Relaxed structures from a DFT study of an adlayer of atomic H on N-terminated ε-TaN(10-11)

They can include metastable forms and reference structures, such as a clean host or a free molecule. Learned potentials proposed many of the starting structures, and made any amorphous part.

A slab (H26N48Ta48), relaxed in rev-vdW-DF2 with the first 56 atoms held:
122
Lattice="10.7408 0 0 0 10.4199 0 0 0 22.5" pbc="T T F"
N 3.712 1.023 6
N 9.083 3.628 6
N 3.712 6.233 6
N 9.083 8.838 6
Ta 5.541 0 6.553
Ta 0.17 2.605 6.553
Ta 5.541 5.21 6.553
Ta 0.17 7.815 6.553
Ta 2.224 0 6.961
N 7.594 0.559 6.961
Ta 7.594 2.605 6.961
N 2.224 3.164 6.961
Ta 2.224 5.21 6.961
N 7.594 5.769 6.961
Ta 7.594 7.815 6.961
N 2.224 8.374 6.961
Ta 9.648 0 7.369
Ta 4.277 2.605 7.369
Ta 9.648 5.21 7.369
Ta 4.277 7.815 7.369
N 0.735 1.023 7.922
N 6.106 3.628 7.922
N 0.735 6.233 7.922
N 6.106 8.838 7.922
N 5.292 1.023 8.447
N 10.662 3.628 8.447
N 5.292 6.233 8.447
N 10.662 8.838 8.447
Ta 7.12 0 9
Ta 1.75 2.605 9
Ta 7.12 5.21 9
Ta 1.75 7.815 9
Ta 3.803 0 9.408
N 9.174 0.559 9.408
Ta 9.174 2.605 9.408
N 3.803 3.164 9.408
Ta 3.803 5.21 9.408
N 9.174 5.769 9.408
Ta 9.174 7.815 9.408
N 3.803 8.374 9.408
Ta 0.486 0 9.816
Ta 5.857 2.605 9.816
Ta 0.486 5.21 9.816
Ta 5.857 7.815 9.816
N 2.315 1.023 10.369
N 7.685 3.628 10.369
N 2.315 6.233 10.369
N 7.685 8.838 10.369
N 6.872 1.023 10.894
N 1.501 3.628 10.894
N 6.872 6.233 10.894
N 1.501 8.838 10.894
Ta 8.7 0 11.447
Ta 3.33 2.605 11.447
Ta 8.7 5.21 11.447
Ta 3.33 7.815 11.447
N 0.017 5.771 11.849
Ta 5.389 0.005 11.868
N 0.02 0.558 11.873
Ta 0.017 2.608 11.87
N 5.387 3.164 11.867
Ta 5.389 5.208 11.863
Ta 0.018 7.819 11.861
N 5.393 8.377 11.86
Ta 7.438 2.599 12.271
Ta 2.07 5.211 12.253
Ta 7.445 7.803 12.268
Ta 2.065 10.413 12.267
N 3.891 1.019 12.813
N 9.271 3.63 12.814
N 3.903 6.235 12.801
N 9.267 8.834 12.812
N 8.448 1.024 13.312
N 3.062 3.64 13.308
N 8.453 6.226 13.311
N 3.083 8.835 13.291
Ta 4.87 2.626 13.89
Ta 10.321 5.22 13.897
Ta 4.901 7.813 13.873
Ta 10.264 10.416 13.889
N 1.571 5.814 14.213
N 1.556 0.584 14.318
N 6.912 3.196 14.316
Ta 1.606 7.811 14.286
N 6.933 8.4 14.317
Ta 7.002 0.056 14.423
Ta 1.622 2.674 14.427
Ta 6.991 5.264 14.422
Ta 9.059 2.562 14.703
Ta 3.578 5.204 14.719
Ta 9.068 7.745 14.701
Ta 3.686 10.356 14.696
H 8.694 4.566 15.05
H 3.302 7.179 15.013
H 3.328 1.978 15.052
H 8.721 9.777 15.056
N 5.377 6.286 15.248
N 0.08 8.813 15.239
H 1.543 0.163 15.268
N 5.401 1.071 15.252
H 6.887 2.763 15.26
N 0.036 3.679 15.262
H 6.894 7.97 15.262
H 10.043 1.092 15.435
H 4.614 3.728 15.427
H 4.659 8.901 15.436
H 10.055 6.309 15.46
H 2.486 9.029 15.541
H 7.886 1.305 15.595
H 2.439 3.955 15.608
H 7.891 6.502 15.6
H 1.636 2.163 16.133
H 6.97 4.779 16.134
H 6.997 9.98 16.134
H 5.397 6.494 16.249
H 0.155 9.051 16.233
H 5.406 1.265 16.256
H 0.094 3.928 16.251
H 3.356 0.169 16.441
H 8.738 2.826 16.442
H 8.764 8.012 16.443
H 3.231 5.545 16.451

A slab (H26N48Ta48), relaxed in rev-vdW-DF2 with the first 56 atoms held:
122
Lattice="10.7408 0 0 0 10.4199 0 0 0 22.5" pbc="T T F"
N 3.712 1.023 6
N 9.083 3.628 6
N 3.712 6.233 6
N 9.083 8.838 6
Ta 5.541 0 6.553
Ta 0.17 2.605 6.553
Ta 5.541 5.21 6.553
Ta 0.17 7.815 6.553
Ta 2.224 0 6.961
N 7.594 0.559 6.961
Ta 7.594 2.605 6.961
N 2.224 3.164 6.961
Ta 2.224 5.21 6.961
N 7.594 5.769 6.961
Ta 7.594 7.815 6.961
N 2.224 8.374 6.961
Ta 9.648 0 7.369
Ta 4.277 2.605 7.369
Ta 9.648 5.21 7.369
Ta 4.277 7.815 7.369
N 0.735 1.023 7.922
N 6.106 3.628 7.922
N 0.735 6.233 7.922
N 6.106 8.838 7.922
N 5.292 1.023 8.447
N 10.662 3.628 8.447
N 5.292 6.233 8.447
N 10.662 8.838 8.447
Ta 7.12 0 9
Ta 1.75 2.605 9
Ta 7.12 5.21 9
Ta 1.75 7.815 9
Ta 3.803 0 9.408
N 9.174 0.559 9.408
Ta 9.174 2.605 9.408
N 3.803 3.164 9.408
Ta 3.803 5.21 9.408
N 9.174 5.769 9.408
Ta 9.174 7.815 9.408
N 3.803 8.374 9.408
Ta 0.486 0 9.816
Ta 5.857 2.605 9.816
Ta 0.486 5.21 9.816
Ta 5.857 7.815 9.816
N 2.315 1.023 10.369
N 7.685 3.628 10.369
N 2.315 6.233 10.369
N 7.685 8.838 10.369
N 6.872 1.023 10.894
N 1.501 3.628 10.894
N 6.872 6.233 10.894
N 1.501 8.838 10.894
Ta 8.7 0 11.447
Ta 3.33 2.605 11.447
Ta 8.7 5.21 11.447
Ta 3.33 7.815 11.447
N 5.389 3.171 11.848
Ta 5.378 5.21 11.847
N 0.019 5.777 11.848
Ta 0.008 7.817 11.85
Ta 5.385 0.002 11.866
N 0.018 0.56 11.862
Ta 0.014 2.605 11.863
N 5.389 8.375 11.863
Ta 7.442 2.622 12.258
Ta 2.073 5.221 12.259
Ta 7.438 7.798 12.275
Ta 2.066 10.409 12.272
N 3.902 1.023 12.807
N 9.283 3.634 12.801
N 3.904 6.233 12.799
N 9.264 8.831 12.805
N 8.437 1.027 13.301
N 3.08 3.624 13.303
N 8.435 6.205 13.311
N 3.053 8.819 13.311
Ta 10.242 0.006 13.889
Ta 4.943 2.622 13.905
Ta 10.328 5.21 13.902
Ta 4.883 7.805 13.886
N 6.952 3.176 14.221
N 1.588 5.768 14.223
N 1.547 0.591 14.309
N 6.926 8.393 14.311
Ta 6.995 0.061 14.427
Ta 1.622 2.669 14.429
Ta 6.991 5.196 14.442
Ta 1.623 7.799 14.44
Ta 8.948 2.575 14.731
Ta 3.587 5.163 14.727
Ta 9.062 7.739 14.704
Ta 3.683 10.365 14.708
H 3.336 1.966 15.042
H 8.704 9.782 15.043
H 8.698 4.557 15.063
H 3.331 7.165 15.061
H 1.513 0.132 15.242
N 0.008 3.657 15.249
N 5.379 6.26 15.236
H 6.892 7.935 15.245
N 0.036 8.873 15.246
N 5.406 1.062 15.258
H 9.992 1.094 15.423
H 4.655 3.72 15.435
H 4.666 8.904 15.437
H 10.075 6.32 15.452
H 7.821 1.313 15.616
H 2.461 3.907 15.623
H 7.912 6.479 15.6
H 2.531 9.097 15.594
H 1.626 2.159 16.13
H 7.013 9.964 16.127
H 5.472 1.318 16.245
H 0.076 3.917 16.236
H 6.969 4.784 16.167
H 5.395 6.462 16.239
H 1.617 7.375 16.162
H 0.051 9.072 16.249
H 3.375 0.205 16.444
H 8.76 7.995 16.444
H 8.687 2.777 16.483
H 3.333 5.364 16.481

A slab (H26N48Ta48), relaxed in rev-vdW-DF2 with the first 56 atoms held:
122
Lattice="10.7408 0 0 0 10.4199 0 0 0 22.5" pbc="T T F"
N 3.712 1.023 6
N 9.083 3.628 6
N 3.712 6.233 6
N 9.083 8.838 6
Ta 5.541 0 6.553
Ta 0.17 2.605 6.553
Ta 5.541 5.21 6.553
Ta 0.17 7.815 6.553
Ta 2.224 0 6.961
N 7.594 0.559 6.961
Ta 7.594 2.605 6.961
N 2.224 3.164 6.961
Ta 2.224 5.21 6.961
N 7.594 5.769 6.961
Ta 7.594 7.815 6.961
N 2.224 8.374 6.961
Ta 9.648 0 7.369
Ta 4.277 2.605 7.369
Ta 9.648 5.21 7.369
Ta 4.277 7.815 7.369
N 0.735 1.023 7.922
N 6.106 3.628 7.922
N 0.735 6.233 7.922
N 6.106 8.838 7.922
N 5.292 1.023 8.447
N 10.662 3.628 8.447
N 5.292 6.233 8.447
N 10.662 8.838 8.447
Ta 7.12 0 9
Ta 1.75 2.605 9
Ta 7.12 5.21 9
Ta 1.75 7.815 9
Ta 3.803 0 9.408
N 9.174 0.559 9.408
Ta 9.174 2.605 9.408
N 3.803 3.164 9.408
Ta 3.803 5.21 9.408
N 9.174 5.769 9.408
Ta 9.174 7.815 9.408
N 3.803 8.374 9.408
Ta 0.486 0 9.816
Ta 5.857 2.605 9.816
Ta 0.486 5.21 9.816
Ta 5.857 7.815 9.816
N 2.315 1.023 10.369
N 7.685 3.628 10.369
N 2.315 6.233 10.369
N 7.685 8.838 10.369
N 6.872 1.023 10.894
N 1.501 3.628 10.894
N 6.872 6.233 10.894
N 1.501 8.838 10.894
Ta 8.7 0 11.447
Ta 3.33 2.605 11.447
Ta 8.7 5.21 11.447
Ta 3.33 7.815 11.447
Ta 5.394 0.001 11.873
N 0.021 0.561 11.862
Ta 0.019 2.607 11.866
N 5.39 3.168 11.86
Ta 5.383 5.212 11.855
N 0.018 5.772 11.868
Ta 0.017 7.817 11.868
N 5.388 8.371 11.863
Ta 7.44 2.626 12.249
Ta 2.07 5.199 12.272
Ta 7.436 7.793 12.266
Ta 2.074 10.415 12.266
N 3.907 1.027 12.814
N 9.272 3.63 12.806
N 3.894 6.228 12.81
N 9.259 8.833 12.811
N 8.452 1.037 13.29
N 3.089 3.621 13.313
N 8.422 6.222 13.319
N 3.072 8.841 13.31
Ta 10.26 0.016 13.878
Ta 4.964 2.618 13.904
Ta 10.252 5.21 13.885
Ta 4.881 7.81 13.882
N 6.962 3.16 14.226
Ta 6.979 0.076 14.306
N 1.555 0.594 14.315
N 1.55 5.793 14.315
N 6.905 8.433 14.314
Ta 1.63 2.661 14.424
Ta 6.993 5.198 14.438
Ta 1.623 7.872 14.42
Ta 8.954 2.565 14.724
Ta 3.697 5.149 14.7
Ta 9.047 7.775 14.7
Ta 3.694 10.37 14.705
H 3.328 7.174 15.045
H 8.666 9.798 15.014
H 3.353 1.958 15.057
H 8.696 4.566 15.07
N 0.008 3.668 15.242
N 5.411 6.277 15.249
H 1.517 0.162 15.259
N 5.451 1.004 15.261
H 1.521 5.361 15.26
H 6.893 7.987 15.259
N 0.028 8.899 15.259
H 9.988 1.091 15.425
H 4.706 3.717 15.448
H 10.028 6.321 15.438
H 4.652 8.894 15.446
H 7.796 1.262 15.575
H 2.525 3.898 15.601
H 7.888 6.517 15.593
H 2.516 9.12 15.595
H 1.609 2.17 16.136
H 1.618 7.378 16.132
H 5.577 1.348 16.219
H 0.015 3.864 16.246
H 6.974 4.766 16.163
H 5.42 6.469 16.252
H 0.049 9.101 16.261
H 3.388 0.214 16.445
H 3.385 5.409 16.441
H 8.655 8.14 16.423
H 8.705 2.734 16.488

A slab (H26N48Ta48), relaxed in rev-vdW-DF2 with the first 56 atoms held:
122
Lattice="10.7408 0 0 0 10.4199 0 0 0 22.5" pbc="T T F"
N 3.712 1.023 6
N 9.083 3.628 6
N 3.712 6.233 6
N 9.083 8.838 6
Ta 5.541 0 6.553
Ta 0.17 2.605 6.553
Ta 5.541 5.21 6.553
Ta 0.17 7.815 6.553
Ta 2.224 0 6.961
N 7.594 0.559 6.961
Ta 7.594 2.605 6.961
N 2.224 3.164 6.961
Ta 2.224 5.21 6.961
N 7.594 5.769 6.961
Ta 7.594 7.815 6.961
N 2.224 8.374 6.961
Ta 9.648 0 7.369
Ta 4.277 2.605 7.369
Ta 9.648 5.21 7.369
Ta 4.277 7.815 7.369
N 0.735 1.023 7.922
N 6.106 3.628 7.922
N 0.735 6.233 7.922
N 6.106 8.838 7.922
N 5.292 1.023 8.447
N 10.662 3.628 8.447
N 5.292 6.233 8.447
N 10.662 8.838 8.447
Ta 7.12 0 9
Ta 1.75 2.605 9
Ta 7.12 5.21 9
Ta 1.75 7.815 9
Ta 3.803 0 9.408
N 9.174 0.559 9.408
Ta 9.174 2.605 9.408
N 3.803 3.164 9.408
Ta 3.803 5.21 9.408
N 9.174 5.769 9.408
Ta 9.174 7.815 9.408
N 3.803 8.374 9.408
Ta 0.486 0 9.816
Ta 5.857 2.605 9.816
Ta 0.486 5.21 9.816
Ta 5.857 7.815 9.816
N 2.315 1.023 10.369
N 7.685 3.628 10.369
N 2.315 6.233 10.369
N 7.685 8.838 10.369
N 6.872 1.023 10.894
N 1.501 3.628 10.894
N 6.872 6.233 10.894
N 1.501 8.838 10.894
Ta 8.7 0 11.447
Ta 3.33 2.605 11.447
Ta 8.7 5.21 11.447
Ta 3.33 7.815 11.447
N 0.022 5.779 11.847
Ta 5.387 0 11.872
N 0.017 0.564 11.866
Ta 0.015 2.612 11.867
N 5.388 3.159 11.864
Ta 5.395 5.207 11.873
Ta 0.013 7.821 11.851
N 5.391 8.371 11.875
Ta 2.076 5.223 12.25
Ta 7.44 2.593 12.264
Ta 7.441 7.81 12.268
Ta 2.063 10.403 12.271
N 3.887 1.012 12.812
N 9.27 3.637 12.814
N 3.905 6.231 12.806
N 9.265 8.838 12.81
N 8.441 1.038 13.311
N 3.062 3.626 13.308
N 8.473 6.237 13.294
N 3.058 8.814 13.318
Ta 10.256 0.011 13.886
Ta 4.862 2.609 13.886
Ta 10.355 5.231 13.892
Ta 4.883 7.805 13.885
N 1.599 5.776 14.229
N 1.551 0.586 14.314
N 6.889 3.226 14.308
Ta 6.979 5.273 14.302
N 6.922 8.393 14.316
Ta 6.996 0.059 14.417
Ta 1.614 2.67 14.43
Ta 1.627 7.803 14.443
Ta 9.047 2.59 14.704
Ta 3.582 5.16 14.728
Ta 9.07 7.754 14.697
Ta 3.683 10.353 14.701
H 8.649 4.575 15.025
H 8.699 9.785 15.044
H 3.324 1.968 15.051
H 3.345 7.162 15.08
H 1.518 0.133 15.25
N 5.421 6.21 15.239
N 0.036 8.878 15.248
N 5.405 1.076 15.254
H 6.893 2.801 15.264
N 0.025 3.685 15.269
H 6.916 7.997 15.276
H 10.029 1.121 15.435
H 4.606 3.681 15.437
H 4.67 8.898 15.435
H 10.068 6.326 15.453
H 7.859 6.457 15.549
H 7.871 1.329 15.587
H 2.449 3.914 15.622
H 2.532 9.095 15.6
H 1.621 2.152 16.134
H 6.992 9.982 16.13
H 5.489 6.482 16.227
H 1.609 7.373 16.168
H 0.049 9.08 16.25
H 5.405 1.26 16.259
H 0.108 3.951 16.253
H 3.388 0.198 16.443
H 8.633 2.943 16.424
H 8.735 7.985 16.442
H 3.356 5.365 16.489
